Relaxed surfaces of TiMnH (R3)

Miller indices refer to the conventional cell with roughly a = 5.2 Å, c = 13.0 Å. A slab's termination, or an adsorbate's site, needn't be the most stable one. Unless it was free, the lattice is the bulk crystal's, which may come from another functional.

A (0001) slab (9 H, 9 Mn and 9 Ti atoms, net moment 16.9 μB), relaxed in r2SCAN with the first 9 atoms held:
27
Lattice="5.2283 0 0 -2.6142 4.5279 0 0 0 25.6238" pbc="T T F"
Mn -1.291 2.252 11.538
Mn 1.309 2.283 11.538
Mn -0.018 4.52 11.538
Ti 0 0 12.895
Ti 2.614 1.509 13.582
H 1.488 0.044 14.086
H 4.446 1.267 14.086
Ti 0 3.019 14.053
H 1.908 3.217 14.086
Mn 0.006 1.459 7.39
Mn -1.353 3.793 7.39
Mn 1.347 3.803 7.39
Ti 2.614 1.509 8.659
Ti 0 3.019 9.43
H 1.919 0.202 9.877
H 4.094 1.561 9.877
H 1.83 2.765 9.877
Ti 0 0 9.993
Mn 1.296 0.748 15.699
Mn 3.932 0.748 15.699
Mn 2.614 3.031 15.699
Ti 0 3.019 17.083
Ti 0 0 17.745
Ti 2.614 1.509 17.741
H -0.763 1.717 18.448
H 1.509 3.008 18.448
H -0.746 4.331 18.448

A (11-23) slab (30 H, 30 Mn and 30 Ti atoms, net moment 61.7 μB), relaxed in r2SCAN with the first 30 atoms held:
90
Lattice="5.1624 0 0 0.1327 17.3201 0 0 0 25.7879" pbc="T T F"
Ti 1.288 7.498 10.915
Ti 3.935 16.158 10.915
Mn 1.332 2.758 11.785
Mn 3.979 11.418 11.785
H 3.945 1.904 12.194
H 1.43 10.564 12.194
H 4.737 5.118 12.486
Ti 3.745 6.746 12.519
H 2.222 13.778 12.486
Ti 1.23 15.406 12.519
H 0.29 7.595 12.551
H 2.937 16.255 12.551
Ti 2.537 0.803 12.882
Mn 5.155 0.804 12.922
Mn 1.314 5.102 12.911
Mn 2.64 9.464 12.922
Ti 5.185 9.463 12.882
Mn 3.961 13.762 12.911
Ti 3.802 3.572 13.132
Ti 1.288 12.232 13.132
Mn 1.332 7.492 14.003
Mn 3.979 16.152 14.003
H 3.945 6.639 14.412
H 1.43 15.299 14.412
H 2.09 1.193 14.703
Ti 1.098 2.821 14.736
H 4.737 9.853 14.703
Ti 3.745 11.481 14.736
H 2.805 3.67 14.768
H 0.29 12.33 14.768
Mn 4.216 2.019 7.341
H 0.944 1.282 7.506
H 4.835 12.586 7.54
H 2.098 4.249 7.569
H 4.078 9.888 7.582
H 0.535 15.338 7.772
H 3.102 6.773 7.92
Ti 2.761 8.66 8.348
Mn 2.591 0.214 8.417
Mn 3.786 4.349 8.377
Ti 1.425 5.927 8.408
Mn 1.388 12.598 8.373
Ti 4.212 14.246 8.377
Ti 5.237 17.126 8.385
Mn 0.207 8.835 8.512
Ti 1.421 2.804 8.766
Ti 4.075 11.362 8.933
Mn 1.498 15.268 9.365
Mn 3.973 6.732 9.524
H 4.691 0.365 10.142
H 2.197 9.024 10.109
H 1.376 5.799 10.21
H 4.046 14.444 10.175
Ti 3.729 2.049 10.319
H 0.304 2.828 10.328
Ti 1.23 10.657 10.407
H 2.918 11.49 10.393
Ti 5.12 4.696 10.647
Mn 1.259 0.32 10.655
Mn 2.63 4.724 10.71
Mn 3.911 9.034 10.672
Mn 0.123 13.341 10.67
Ti 2.626 13.337 10.65
Ti 5.18 14.191 15.02
Mn 3.839 1.148 15.115
Ti 2.546 5.549 15.13
Mn 5.165 5.518 15.128
Mn 1.294 9.82 15.204
Mn 2.65 14.279 15.198
Ti 3.751 8.332 15.326
Ti 1.21 17 15.293
Mn 3.859 3.487 16.182
Mn 1.327 12.317 16.247
H 3.23 11.543 16.648
Ti 3.728 16.216 16.663
Ti 1.099 7.57 16.844
H 2.114 5.912 17.129
H 0.361 16.79 17.079
Mn 2.306 1.568 17.156
Ti 1.127 4.24 17.172
Mn 4.781 10.527 17.177
Ti 4.94 1.417 17.317
Ti 3.801 13.241 17.292
Mn 1.101 14.917 17.338
Mn 3.943 5.81 17.434
Ti 2.217 10.202 17.578
H 2.882 3.248 17.659
H 4.49 14.928 18.043
Mn 3.823 8.299 18.153
H 1.958 8.452 18.419
